Relaxed structures: Ge/GaAs0.5Sb0.5 on GaAs0.8125Sb0.1875(110)

Each layer is strained to the substrate's lattice, and an alloy is one quasirandom cell.

Bulk Ge, strained in its (110) plane (Ge), relaxed in r2SCAN+rVV10:
{"group": "Imma", "cell": {"a": 3.971, "b": 4.057, "c": 5.737}, "sites": [["Ge", "4e", 0, 0.25, 0.1237]]}

Bulk GaAs0.5Sb0.5, strained in its (110) plane (8 As, 16 Ga and 8 Sb atoms), relaxed in r2SCAN+rVV10:
32
Lattice="8.1133 0 0 0 11.474 0 0 0 8.4437" pbc="T T T"
Ga 3.951 0.02 0.944
Ga 0.085 0.122 1.045
As 2.001 4.229 1.033
As 6.122 4.237 1.019
Ga 4.056 5.551 1.048
Ga 0.013 5.651 0.965
As 1.984 10.089 1.007
Sb 6.108 10.062 1.021
Ga 6.194 2.884 3.05
Ga 2.022 8.742 3.038
Sb 4.038 1.45 3.145
As 0.039 1.471 3.129
Sb 0.035 7.108 3.146
Sb 4.013 7.106 3.13
Ga 1.939 2.97 3.165
Ga 6.081 8.628 3.175
Ga 0.01 0.224 5.274
As 1.983 4.222 5.31
Sb 6.106 4.242 5.293
Ga 3.93 5.65 5.275
Sb 1.999 10.067 5.301
Sb 6.122 10.074 5.322
Ga 4.055 0.125 5.411
Ga 0.104 5.749 5.389
As 0.023 1.471 7.414
As 4.025 1.485 7.433
Ga 2.013 2.884 7.401
As 0.051 7.091 7.43
Sb 4.03 7.103 7.416
Ga 6.208 8.504 7.392
Ga 6.09 2.803 7.484
Ga 1.929 8.624 7.493

A superlattice of the two layers (16 As, 32 Ga, 64 Ge and 16 Sb atoms), relaxed in r2SCAN:
128
Lattice="8.1133 0 0 0 11.474 0 0 0 32.7718" pbc="T T T"
Ge 0.003 0.032 0.996
Ge 2.021 4.304 0.96
Ge 6.097 4.3 0.986
Ge 0.004 5.724 1.03
Ge 2.01 10.086 0.971
Ge 6.105 10.075 0.954
Ge 4.054 11.471 0.99
Ge 4.058 5.668 1.108
Ge 4.061 1.492 2.955
Ge 8.111 1.5 2.973
Ge 2.025 2.903 2.971
Ge 6.091 2.912 2.998
Ge 4.06 7.243 2.988
Ge 8.111 7.249 2.963
Ge 2.029 8.663 2.975
Ge 6.086 8.672 2.972
Ge 4.057 0.039 4.946
Ge 0.001 5.78 4.943
Ge 0.001 0.031 4.952
Ge 2.032 4.36 4.955
Ge 6.082 4.364 4.976
Ge 4.056 5.788 4.969
Ge 2.031 10.09 4.973
Ge 6.083 10.092 4.97
Ge 0.001 1.491 6.94
Ge 4.056 1.493 6.933
Ge 2.028 2.914 6.947
Ge 0.002 7.222 6.937
Ge 6.086 2.912 6.959
Ge 4.055 7.224 6.958
Ge 2.028 8.646 6.962
Ge 6.086 8.642 6.95
Ge 0 0.046 8.935
Ge 4.057 0.044 8.92
Ge 2.027 4.351 8.946
Ge 0.001 5.776 8.925
Ge 4.056 5.773 8.937
Ge 2.027 10.099 8.947
Ge 6.087 10.1 8.925
Ge 6.087 4.353 8.952
Ge 4.059 1.482 10.914
Ge 8.111 1.481 10.937
Ge 2.029 2.897 10.937
Ge 6.085 2.907 10.944
Ge 4.059 7.235 10.907
Ge 8.111 7.233 10.903
Ge 2.028 8.65 10.936
Ge 6.086 8.657 10.908
Ge 0 0.042 12.939
Ge 4.057 0.051 12.911
Ge 2.031 4.379 12.903
Ge 6.082 4.374 12.924
Ge 0.006 5.784 12.882
Ge 4.05 5.794 12.887
Ge 2.031 10.104 12.929
Ge 6.082 10.097 12.901
Ge 6.088 8.538 14.797
Ge 0.018 1.48 14.939
Ge 4.039 1.477 14.911
Ge 2.027 2.892 14.863
Ge 6.087 2.859 14.871
Ge 0.01 7.168 14.898
Ge 4.046 7.162 14.915
Ge 2.022 8.601 14.881
Ga 3.953 0.012 16.845
Ga 4.056 5.632 16.816
Ga 0.003 5.667 16.816
Ga 0.094 0.096 16.946
As 2.013 4.249 16.93
As 6.103 4.246 16.897
As 2.006 10.034 16.901
Sb 6.098 10.031 16.945
Ga 6.184 2.84 18.918
Ga 2.025 8.674 18.93
As 0.04 1.429 19.032
Sb 4.01 7.036 19.01
Sb 4.034 1.402 19.059
Ga 1.946 2.933 19.051
Sb 0.043 7.037 19.053
Ga 6.083 8.544 19.068
Ga 0.007 0.185 21.169
As 1.983 4.171 21.203
Sb 6.11 4.189 21.171
Ga 3.932 5.592 21.163
Sb 1.994 10.024 21.177
Sb 6.123 10.027 21.197
Ga 4.054 0.076 21.315
Ga 0.105 5.697 21.296
As 0.024 1.418 23.308
As 4.027 1.432 23.334
Ga 2.015 2.83 23.287
As 0.048 7.047 23.327
Sb 4.031 7.058 23.296
Ga 6.207 8.463 23.271
Ga 6.092 2.748 23.361
Ga 1.927 8.577 23.364
As 6.12 4.192 25.331
Ga 0.01 5.605 25.304
As 1.985 10.036 25.322
Ga 3.951 11.443 25.286
Ga 0.084 0.066 25.374
As 2 4.186 25.35
Ga 4.055 5.505 25.375
Sb 6.107 10.006 25.355
Ga 2.023 8.691 27.349
As 0.04 1.427 27.443
Ga 6.192 2.834 27.354
Sb 4.035 1.404 27.481
Ga 1.938 2.928 27.476
Sb 4.01 7.049 27.469
Sb 0.038 7.055 27.489
Ga 6.08 8.569 27.509
Ga 0.005 0.174 29.577
As 1.976 4.161 29.627
Sb 6.11 4.173 29.598
Ga 3.936 5.578 29.614
Sb 1.993 10.015 29.6
Ga 4.055 0.062 29.737
Ga 0.093 5.694 29.736
Sb 6.125 10.02 29.651
As 0.011 1.434 31.715
Ga 2.023 2.87 31.746
Sb 4.044 7.115 31.713
As 4.044 1.436 31.758
Ga 6.089 2.806 31.829
As 0.026 7.098 31.758
Ga 1.928 8.619 31.816
Ga 6.198 8.576 31.817
